Relaxed crystal structures

LiEuBi (Pnma), relaxed in r2SCAN+rVV10:
{"group": "Pnma", "cell": {"a": 7.924, "b": 4.839, "c": 8.471}, "sites": [["Li", "4c", 0.1635, 0.25, 0.0768], ["Eu", "4c", 0.0039, 0.25, 0.7111], ["Bi", "4c", 0.2734, 0.25, 0.4074]]}
